Relaxed structures from a DFT study of a Ge dangling bond (backed by three Ge) near the interface of Al2O3 on Ge(001)

They can include metastable forms and reference structures, such as a clean host or a free molecule. Learned potentials proposed many of the starting structures, and made any amorphous part.

A periodic cell (Al52Ge96H3O90, net moment 1 μB), relaxed in r2SCAN:
241
Lattice="11.3521 0 0 0 11.3521 0 0.9681 0.4424 29.8057" pbc="T T T"
O 8.523 8.744 0.084
Ge 5.035 10.561 0.419
Ge 2.068 1.948 0.542
Ge 4.405 4.229 0.49
Ge 10.659 4.847 0.6
Ge 7.484 1.418 0.69
Ge 1.114 6.543 0.822
Ge 7.467 7.433 0.823
Ge 9.881 9.701 0.875
Ge 3.372 0.304 1.889
Ge 5.976 2.92 1.919
Ge 0.31 3.04 1.918
Ge 3.113 5.75 1.966
Ge 8.868 5.798 2.011
Ge 5.849 8.794 1.978
Ge 0.256 8.471 2.064
Ge 8.788 0.064 2.189
Ge 1.769 10.118 3.217
Ge 7.36 4.399 3.346
Ge 4.494 7.258 3.345
Ge 10.302 1.554 3.385
Ge 4.646 1.58 3.503
Ge 1.785 4.311 3.464
Ge 7.351 9.998 3.538
Ge 10.201 7.187 3.575
Ge 0.38 0.133 4.775
Ge 8.815 2.972 4.775
Ge 5.964 5.851 4.774
Ge 3.096 8.682 4.765
Ge 5.998 0.122 4.912
Ge 3.18 2.938 4.905
Ge 0.329 5.737 4.861
Ge 8.79 8.621 4.944
Ge 1.707 7.24 6.233
Ge 4.53 10.05 6.246
Ge 10.267 10.09 6.235
Ge 1.747 1.519 6.287
Ge 7.432 1.562 6.27
Ge 4.582 4.423 6.25
Ge 10.229 4.356 6.251
Ge 7.364 7.197 6.302
Ge 8.855 0.144 7.68
Ge 0.291 2.949 7.67
Ge 5.993 2.988 7.669
Ge 3.144 5.829 7.656
Ge 8.822 5.779 7.675
Ge 0.288 8.642 7.666
Ge 5.949 8.65 7.677
Ge 3.153 11.453 7.696
Ge 4.574 1.547 9.098
Ge 10.25 1.554 9.118
Ge 1.716 4.393 9.08
Ge 7.422 4.373 9.098
Ge 4.545 7.237 9.092
Ge 10.219 7.218 9.107
Ge 1.712 10.05 9.08
Ge 7.397 10.07 9.085
Ge 6.019 0.16 10.535
Ge 3.102 2.933 10.504
Ge 8.816 2.956 10.531
Ge 5.997 5.82 10.458
Ge 11.66 5.808 10.532
Ge 3.108 8.637 10.493
Ge 8.793 8.642 10.524
Ge 11.683 11.485 10.495
Ge 4.569 4.391 11.814
Ge 10.261 4.342 11.945
Ge 7.355 7.21 11.949
Ge 4.519 10.077 11.865
Ge 10.235 10.11 11.879
Ge 1.694 1.518 11.998
Ge 7.444 1.559 12.013
Ge 1.706 7.268 11.967
Ge 3.182 5.775 13.248
Ge 5.938 3.039 13.304
Ge 8.833 5.776 13.319
Ge 5.875 8.667 13.298
Ge 11.628 8.763 13.347
Ge 3.147 11.429 13.388
Ge 8.958 11.511 13.412
Ge 11.561 2.861 13.453
Ge 1.809 4.311 14.634
Ge 7.361 10.089 14.598
Ge 4.654 1.49 14.724
Ge 4.474 7.209 14.749
Ge 10.197 7.304 14.682
Ge 7.451 4.326 14.772
Ge 1.641 10.155 14.914
Ge 10.125 1.63 15.149
Ge 11.769 5.877 15.827
Ge 6.455 0.491 15.978
Ge 6.26 6.061 15.985
Ge 8.56 8.576 16.027
Ge 3.11 2.791 16.101
Ge 2.773 8.36 16.15
Ge 7.925 2.48 16.375
Ge 0.565 0.441 16.566
O 7.465 7.241 16.672
O 1.492 7.058 16.826
H 11.043 5.183 16.993
O 1.768 1.911 17.086
O 6.371 3.139 17.375
O 9.098 9.501 17.381
H 5.95 11.519 17.372
O 3.579 9.126 17.464
O 3.58 3.55 17.644
O 5.772 5.851 17.715
O 8.698 2.323 18.058
O 11.709 10.998 18.084
O 6.47 9.154 18.196
Al 5.242 4.226 18.394
Al 6.593 7.349 18.544
Al 1.836 3.145 18.57
Al 0.988 6.758 18.589
Al 4.776 9.177 18.688
O 1.681 5.086 18.81
Al 7.04 2.409 18.98
O 11.404 3.056 18.98
Al 8.342 9.37 18.988
O 5.768 1.274 19.219
O 1.267 8.326 19.194
O 10.745 6.207 19.33
O 8.132 7.574 19.39
Al 11.692 9.779 19.384
Al 9.859 2.217 19.536
O 5.051 7.677 19.575
O 6.599 3.952 19.731
O 4.357 4.775 19.826
O 10.056 9.162 19.835
O 4.445 10.392 19.929
Al 11.191 4.577 20.033
O 7.697 10.652 20.05
O 2.484 3.005 20.224
Al 6.012 11.291 20.221
O 8.098 1.885 20.349
Al 2.701 4.922 20.335
Al 9.778 7.433 20.328
O 10.253 0.694 20.554
O 9.757 3.738 20.681
O 1.348 10.698 20.698
Al 5.613 4.423 21.137
O 2.948 6.571 21.087
Al 3.086 10.475 21.092
O 1.052 4.961 21.285
Al 4.518 7.496 21.267
Al 8.535 11.663 21.353
Al 8.396 3.119 21.608
Al 11.608 0.442 21.655
O 5.643 6.122 21.7
O 11.16 7.376 21.722
O 8.767 6.972 21.818
Al 2.71 2.391 21.876
Al 1.388 6.609 21.931
O 3.436 0.653 22.021
O 3.501 8.989 22.008
O 6.253 11.522 21.996
O 4.553 3.299 22.065
O 6.233 8.51 22.114
O 0.952 1.899 22.327
O 7.248 4.206 22.345
Al 7.064 6.976 22.284
O 8.806 1.67 22.578
O 8.489 10.337 22.683
Al 4.896 0.601 23.068
Al 10.028 7.102 23.058
Al 6.749 9.866 23.116
O 11.257 10.893 23.16
O 2.561 3.254 23.503
O 1.709 6.699 23.595
Al 4.283 3.461 23.815
Al 3.838 9.065 23.766
O 5.098 10.376 23.873
O 7.383 6.435 23.954
Al 9.747 10.251 23.98
Al 0.882 2.697 24.058
Al 7.098 4.582 24.106
O 10.372 5.785 24.237
O 9.996 8.456 24.179
O 4.816 1.83 24.319
Al 8.853 1.834 24.29
O 10.28 2.897 24.439
O 4.418 7.596 24.4
O 5.288 4.772 24.533
O 7.362 2.759 24.586
O 2.573 10.02 24.643
Al 1.033 10.918 24.564
Al 12.12 5.922 24.733
O 7.124 9.112 24.841
O 9.012 11.569 25.007
O 1.305 1.238 25.061
O 0.861 4.24 25.201
Al 9.919 4.404 25.404
Al 4.875 6.334 25.449
Al 7.627 7.458 25.377
O 11.202 10.071 25.589
O 8.14 4.715 25.682
Al 10.708 8.256 25.941
Al 5.163 1.471 26.062
O 12.008 6.979 26.15
O 6.564 11.728 26.188
Al 7.29 3.242 26.343
Al 6.409 9.97 26.275
O 9.033 7.635 26.41
Al 3.227 10.15 26.369
O 3.707 0.585 26.466
O 6.321 6.872 26.474
O 2.736 3.108 26.691
O 3.729 5.872 26.727
Al 8.379 11.676 26.748
Al 2.106 1.445 26.769
O 5.642 2.979 26.83
O 8.489 2.145 26.942
Al 0.883 3.84 26.98
O 2.736 8.516 26.977
O 4.863 9.599 26.956
O 10.428 4.056 27.063
O 1.68 10.976 27.232
Al 2.125 6.845 27.284
O 7.901 9.955 27.332
Al 11.252 10.572 27.443
O 11.917 2.163 27.501
Al 3.436 4.354 27.649
O 9.968 11.739 27.593
O 10.703 8.903 27.658
Al 10.123 2.276 27.78
O 1.728 5.094 27.914
Al 8.973 8.661 27.946
Al 6.393 6.819 28.281
Al 3.887 8.619 28.433
O 6.235 5.183 28.876
O 8.001 7.448 28.897
H 5.554 10.522 28.872
O 2.597 1.362 29.005
O 2.584 7.314 28.981
Al 2.128 11.039 29
O 5.262 7.804 29.07
O 11.765 10.787 29.308
O 3.947 3.777 29.386
O 9.617 2.609 29.452
O 3.298 9.924 29.457
O 7.336 0.734 29.664

A periodic cell (Al52Ge96H3O90, net moment 1 μB), relaxed in HSE06:
241
Lattice="11.3521 0 0 0 11.3521 0 0.9681 0.4424 29.8057" pbc="T T T"
O 8.534 8.739 0.084
Ge 5.025 10.552 0.443
Ge 2.064 1.951 0.546
Ge 4.394 4.233 0.492
Ge 10.662 4.856 0.633
Ge 7.472 1.422 0.684
Ge 1.115 6.558 0.824
Ge 7.473 7.442 0.814
Ge 9.881 9.704 0.865
Ge 3.362 0.305 1.898
Ge 5.97 2.926 1.92
Ge 0.32 3.044 1.937
Ge 3.11 5.756 1.97
Ge 8.862 5.808 2.022
Ge 5.859 8.795 1.992
Ge 0.254 8.482 2.068
Ge 8.791 0.073 2.18
Ge 1.768 10.122 3.225
Ge 7.355 4.402 3.35
Ge 10.303 1.557 3.39
Ge 4.497 7.26 3.35
Ge 4.644 1.585 3.507
Ge 1.787 4.321 3.474
Ge 7.36 10.007 3.542
Ge 10.201 7.195 3.58
Ge 0.38 0.135 4.782
Ge 8.814 2.975 4.777
Ge 5.964 5.852 4.78
Ge 3.097 8.685 4.768
Ge 6 0.128 4.914
Ge 3.182 2.944 4.912
Ge 0.328 5.744 4.866
Ge 8.793 8.629 4.951
Ge 1.709 7.244 6.238
Ge 4.533 10.054 6.248
Ge 10.27 10.094 6.244
Ge 1.747 1.523 6.292
Ge 7.433 1.566 6.275
Ge 4.584 4.426 6.258
Ge 10.229 4.36 6.253
Ge 7.365 7.201 6.305
Ge 8.855 0.147 7.685
Ge 0.291 2.954 7.674
Ge 5.994 2.99 7.676
Ge 3.144 5.832 7.662
Ge 8.822 5.783 7.679
Ge 0.29 8.645 7.673
Ge 5.95 8.653 7.682
Ge 3.156 11.457 7.699
Ge 4.576 1.549 9.104
Ge 10.25 1.558 9.123
Ge 1.717 4.396 9.086
Ge 7.423 4.376 9.104
Ge 4.545 7.24 9.097
Ge 10.221 7.219 9.113
Ge 1.715 10.052 9.085
Ge 7.399 10.072 9.091
Ge 6.021 0.162 10.542
Ge 3.102 2.935 10.51
Ge 8.816 2.959 10.538
Ge 5.998 5.823 10.463
Ge 11.661 5.81 10.54
Ge 3.108 8.638 10.5
Ge 8.793 8.643 10.531
Ge 11.686 11.489 10.497
Ge 4.571 4.393 11.818
Ge 4.521 10.077 11.87
Ge 10.239 10.112 11.881
Ge 1.695 1.52 12.004
Ge 7.446 1.56 12.021
Ge 10.263 4.342 11.952
Ge 7.357 7.209 11.957
Ge 1.705 7.269 11.976
Ge 5.94 3.042 13.31
Ge 3.182 5.774 13.254
Ge 8.836 5.775 13.326
Ge 5.875 8.665 13.304
Ge 11.63 8.768 13.355
Ge 3.15 11.431 13.39
Ge 8.965 11.513 13.415
Ge 11.559 2.858 13.46
Ge 1.804 4.312 14.64
Ge 7.364 10.093 14.596
Ge 4.649 1.499 14.726
Ge 10.192 7.311 14.688
Ge 7.452 4.327 14.78
Ge 4.475 7.206 14.755
Ge 1.652 10.155 14.919
Ge 10.127 1.624 15.155
Ge 11.774 5.892 15.833
Ge 6.458 0.5 15.97
Ge 6.261 6.062 15.998
Ge 8.552 8.578 16.035
Ge 3.102 2.791 16.11
Ge 2.781 8.358 16.159
Ge 7.925 2.485 16.38
Ge 0.575 0.438 16.565
O 7.455 7.251 16.672
O 1.506 7.063 16.822
H 11.052 5.212 17.012
O 1.764 1.909 17.086
O 6.371 3.141 17.38
O 9.091 9.497 17.385
H 5.958 11.507 17.36
O 3.594 9.116 17.466
O 3.575 3.544 17.648
O 5.784 5.847 17.724
O 8.699 2.333 18.053
O 11.713 10.986 18.073
O 6.474 9.154 18.212
Al 5.246 4.222 18.402
Al 1.836 3.147 18.575
Al 0.984 6.752 18.587
Al 6.597 7.352 18.551
Al 4.781 9.174 18.695
O 1.682 5.086 18.806
Al 7.041 2.4 18.975
O 11.404 3.059 18.981
Al 8.35 9.364 18.994
O 5.789 1.245 19.203
O 1.258 8.319 19.184
O 10.745 6.201 19.328
O 8.138 7.57 19.391
Al 11.694 9.775 19.378
Al 9.858 2.222 19.538
O 5.056 7.675 19.579
O 6.587 3.931 19.739
O 4.357 4.775 19.827
O 10.062 9.156 19.834
O 4.451 10.387 19.933
Al 11.191 4.575 20.029
O 7.711 10.645 20.057
O 2.484 3.009 20.227
Al 6.026 11.276 20.219
O 8.106 1.88 20.34
Al 2.7 4.922 20.331
Al 9.783 7.429 20.329
O 10.263 0.699 20.556
O 9.754 3.737 20.674
O 1.355 10.691 20.695
Al 5.608 4.422 21.139
O 2.945 6.57 21.085
Al 3.092 10.471 21.094
O 1.053 4.959 21.276
Al 4.516 7.492 21.266
Al 8.547 11.662 21.349
Al 8.389 3.118 21.597
Al 11.619 0.439 21.652
O 5.643 6.122 21.698
O 11.155 7.363 21.718
O 8.766 6.975 21.82
Al 2.716 2.39 21.877
Al 1.384 6.601 21.925
O 3.441 0.65 22.016
O 3.507 8.985 22.011
O 6.251 11.509 21.993
O 4.55 3.299 22.065
O 6.233 8.503 22.118
O 0.964 1.891 22.328
O 7.246 4.21 22.334
Al 7.063 6.972 22.284
O 8.803 1.674 22.567
O 8.492 10.338 22.679
Al 4.896 0.591 23.062
Al 10.028 7.098 23.056
Al 6.752 9.864 23.108
O 11.269 10.89 23.157
O 2.567 3.247 23.505
O 1.695 6.689 23.587
Al 4.288 3.452 23.813
Al 3.846 9.061 23.769
O 5.103 10.371 23.87
O 7.379 6.43 23.951
Al 9.756 10.248 23.965
Al 0.888 2.692 24.055
Al 7.095 4.58 24.096
O 10.369 5.784 24.236
O 10.002 8.456 24.172
O 4.819 1.82 24.311
Al 8.86 1.833 24.28
O 10.288 2.893 24.422
O 4.409 7.589 24.407
O 5.286 4.766 24.532
O 7.365 2.757 24.557
O 2.581 10.024 24.642
Al 1.039 10.916 24.565
Al 12.112 5.922 24.732
O 7.121 9.105 24.834
O 9.024 11.564 24.986
O 1.307 1.237 25.059
O 0.857 4.239 25.194
Al 9.92 4.393 25.39
Al 7.616 7.454 25.373
Al 4.869 6.327 25.452
O 11.208 10.066 25.582
O 8.142 4.702 25.663
Al 10.701 8.256 25.93
Al 5.17 1.461 26.054
O 12.008 6.987 26.141
O 6.572 11.72 26.167
Al 7.298 3.225 26.311
Al 6.405 9.968 26.262
O 9.026 7.634 26.398
Al 3.229 10.158 26.368
O 3.704 0.595 26.468
O 6.316 6.867 26.473
O 2.725 3.116 26.707
O 3.721 5.873 26.734
Al 8.387 11.665 26.717
Al 2.1 1.451 26.764
O 5.667 2.956 26.816
O 8.507 2.132 26.89
O 4.861 9.609 26.948
Al 12.225 3.841 26.972
O 10.421 4.051 27.049
O 2.736 8.523 26.977
O 1.677 10.982 27.223
Al 2.119 6.856 27.282
O 7.899 9.955 27.315
Al 11.249 10.569 27.432
O 11.908 2.165 27.49
O 10.689 8.904 27.643
O 9.965 11.733 27.58
Al 3.396 4.373 27.665
Al 10.117 2.27 27.762
O 1.705 5.106 27.909
Al 8.963 8.66 27.927
Al 6.383 6.825 28.281
Al 3.879 8.626 28.428
O 6.23 5.199 28.895
O 7.992 7.464 28.896
H 5.554 10.498 28.898
O 2.571 1.367 29.022
O 2.571 7.322 28.98
Al 2.122 11.043 28.989
O 5.25 7.809 29.06
O 11.762 10.774 29.294
O 9.58 2.603 29.422
O 3.934 3.784 29.394
O 3.292 9.934 29.445
O 7.31 0.736 29.701

A periodic cell (Al52Ge96H3O90, charge -1), relaxed in HSE06:
241
Lattice="11.3521 0 0 0 11.3521 0 0.9681 0.4424 29.8057" pbc="T T T"
O 8.525 8.735 0.086
Ge 10.444 4.754 0.296
Ge 4.366 4.246 0.499
Ge 4.998 10.564 0.458
Ge 2.002 1.982 0.552
Ge 7.454 1.425 0.69
Ge 0.965 6.425 0.785
Ge 7.484 7.419 0.846
Ge 9.88 9.691 0.88
Ge 3.322 0.329 1.899
Ge 5.963 2.95 1.924
Ge 0.232 3.16 1.875
Ge 3.039 5.77 1.945
Ge 8.918 5.776 2.017
Ge 0.251 8.432 2.049
Ge 5.849 8.792 1.985
Ge 8.79 0.08 2.18
Ge 1.734 10.115 3.211
Ge 7.349 4.441 3.347
Ge 4.461 7.256 3.329
Ge 10.313 1.592 3.357
Ge 4.626 1.6 3.5
Ge 1.756 4.309 3.457
Ge 7.343 10.018 3.536
Ge 10.161 7.21 3.583
Ge 0.356 0.148 4.764
Ge 8.8 2.986 4.756
Ge 0.308 5.756 4.848
Ge 5.934 5.86 4.773
Ge 3.076 8.69 4.755
Ge 5.984 0.141 4.906
Ge 3.163 2.959 4.904
Ge 8.779 8.651 4.955
Ge 10.215 4.368 6.24
Ge 1.69 7.248 6.228
Ge 4.516 10.059 6.235
Ge 10.253 10.115 6.243
Ge 1.733 1.527 6.28
Ge 7.423 1.581 6.263
Ge 4.564 4.436 6.257
Ge 7.345 7.212 6.294
Ge 8.84 0.166 7.684
Ge 0.279 2.963 7.663
Ge 5.982 3.001 7.667
Ge 3.126 5.842 7.659
Ge 8.808 5.792 7.666
Ge 0.275 8.655 7.663
Ge 5.936 8.663 7.675
Ge 3.142 11.463 7.69
Ge 4.565 1.556 9.095
Ge 10.239 1.572 9.119
Ge 1.702 4.404 9.081
Ge 7.413 4.384 9.097
Ge 4.532 7.248 9.091
Ge 10.208 7.227 9.104
Ge 1.703 10.058 9.078
Ge 7.386 10.082 9.084
Ge 6.01 0.17 10.537
Ge 3.092 2.943 10.503
Ge 8.808 2.971 10.536
Ge 5.988 5.832 10.456
Ge 11.648 5.818 10.536
Ge 3.097 8.646 10.496
Ge 8.783 8.651 10.524
Ge 11.676 11.498 10.491
Ge 4.563 4.399 11.813
Ge 4.512 10.084 11.867
Ge 10.231 10.119 11.877
Ge 1.687 1.527 11.999
Ge 7.438 1.568 12.016
Ge 10.254 4.351 11.953
Ge 7.349 7.216 11.951
Ge 1.697 7.275 11.973
Ge 5.936 3.051 13.306
Ge 3.175 5.779 13.251
Ge 8.826 5.783 13.325
Ge 5.869 8.671 13.3
Ge 11.624 8.775 13.352
Ge 3.143 11.439 13.386
Ge 8.956 11.518 13.412
Ge 11.552 2.865 13.458
Ge 1.8 4.316 14.64
Ge 7.356 10.097 14.596
Ge 4.648 1.505 14.72
Ge 10.187 7.317 14.685
Ge 7.452 4.327 14.782
Ge 4.475 7.207 14.752
Ge 1.653 10.158 14.917
Ge 10.128 1.621 15.153
Ge 11.77 5.898 15.83
Ge 6.453 0.506 15.969
Ge 6.261 6.063 15.997
Ge 8.549 8.582 16.033
Ge 3.102 2.795 16.108
Ge 2.785 8.36 16.158
Ge 7.938 2.478 16.376
Ge 0.578 0.435 16.566
O 7.454 7.253 16.674
O 1.506 7.066 16.823
H 11.05 5.22 17.012
O 1.768 1.909 17.088
O 6.38 3.139 17.383
O 9.093 9.498 17.385
H 5.947 11.511 17.357
O 3.596 9.112 17.472
O 3.581 3.543 17.649
O 5.787 5.847 17.725
O 8.708 2.33 18.057
O 11.719 10.984 18.076
O 6.478 9.154 18.215
Al 5.255 4.219 18.402
Al 1.845 3.144 18.576
Al 0.989 6.748 18.585
Al 6.602 7.351 18.55
Al 4.785 9.17 18.698
O 1.691 5.084 18.806
Al 7.051 2.399 18.976
O 11.413 3.055 18.985
Al 8.357 9.361 18.993
O 5.799 1.246 19.207
O 1.262 8.314 19.188
O 10.751 6.196 19.329
O 8.145 7.568 19.389
Al 11.702 9.773 19.38
Al 9.866 2.216 19.543
O 5.062 7.673 19.583
O 6.597 3.932 19.737
O 4.366 4.771 19.83
O 10.069 9.152 19.832
O 4.46 10.385 19.935
Al 11.199 4.57 20.032
O 7.72 10.643 20.056
O 2.494 3.006 20.228
Al 6.036 11.274 20.22
O 8.115 1.878 20.344
Al 2.709 4.92 20.331
Al 9.79 7.426 20.33
O 10.271 0.693 20.562
O 9.766 3.73 20.68
O 1.364 10.686 20.697
Al 5.622 4.419 21.141
O 2.954 6.568 21.086
Al 3.102 10.467 21.099
O 1.062 4.958 21.274
Al 4.527 7.49 21.274
Al 8.549 11.657 21.358
Al 8.403 3.11 21.607
Al 11.628 0.431 21.659
O 5.654 6.119 21.699
O 11.162 7.361 21.717
O 8.775 6.97 21.817
Al 2.73 2.384 21.877
Al 1.392 6.6 21.925
O 3.457 0.647 22.013
O 3.515 8.982 22.014
O 6.271 11.514 21.99
O 4.569 3.291 22.067
O 6.248 8.5 22.113
O 0.978 1.884 22.325
O 7.262 4.213 22.329
Al 7.073 6.968 22.287
O 8.809 1.665 22.574
O 8.506 10.327 22.679
Al 4.914 0.589 23.06
Al 10.036 7.093 23.058
Al 6.767 9.853 23.117
O 11.285 10.879 23.162
O 2.583 3.238 23.499
O 1.702 6.686 23.585
Al 4.303 3.443 23.818
Al 3.857 9.058 23.776
O 5.116 10.365 23.856
O 7.395 6.431 23.953
Al 9.771 10.238 23.973
Al 0.904 2.681 24.055
Al 7.107 4.578 24.093
O 10.379 5.773 24.226
O 10.007 8.445 24.176
O 4.829 1.81 24.314
Al 8.867 1.826 24.291
O 10.298 2.884 24.41
O 4.429 7.578 24.386
O 7.369 2.756 24.544
O 5.302 4.763 24.525
Al 1.052 10.906 24.58
Al 12.121 5.917 24.731
O 2.594 10.013 24.652
O 7.134 9.101 24.836
O 9.031 11.552 24.981
O 1.321 1.228 25.06
O 0.871 4.229 25.175
Al 9.93 4.382 25.378
Al 7.635 7.451 25.383
Al 4.892 6.33 25.451
O 11.21 10.057 25.584
O 8.154 4.696 25.655
Al 10.707 8.25 25.946
Al 5.176 1.448 26.06
O 12.014 6.983 26.136
O 6.584 11.713 26.165
Al 7.306 3.22 26.302
Al 6.42 9.959 26.274
O 9.038 7.63 26.413
Al 3.244 10.142 26.387
O 3.716 0.579 26.474
O 6.334 6.866 26.475
O 2.75 3.096 26.683
O 3.754 5.867 26.724
Al 8.399 11.654 26.715
Al 2.118 1.439 26.782
O 8.528 2.126 26.849
O 5.677 2.95 26.808
O 4.874 9.593 26.93
Al 0.891 3.828 26.954
O 10.437 4.039 27.028
O 2.745 8.508 26.981
O 1.682 10.972 27.228
Al 2.132 6.839 27.279
O 7.915 9.949 27.317
Al 11.256 10.563 27.449
O 11.919 2.16 27.484
Al 3.428 4.355 27.643
O 9.974 11.732 27.573
O 10.698 8.9 27.653
Al 10.124 2.266 27.756
O 1.745 5.092 27.849
Al 8.972 8.655 27.962
Al 6.383 6.824 28.292
Al 3.841 8.59 28.471
O 6.21 5.197 28.893
O 7.986 7.459 28.911
H 5.534 10.506 28.911
O 2.574 1.367 29.014
O 2.543 7.3 28.984
Al 2.117 11.047 29.004
O 5.242 7.804 29.062
O 11.756 10.779 29.302
O 9.546 2.593 29.397
O 3.931 3.777 29.379
O 3.281 9.93 29.447
O 7.285 0.746 29.705
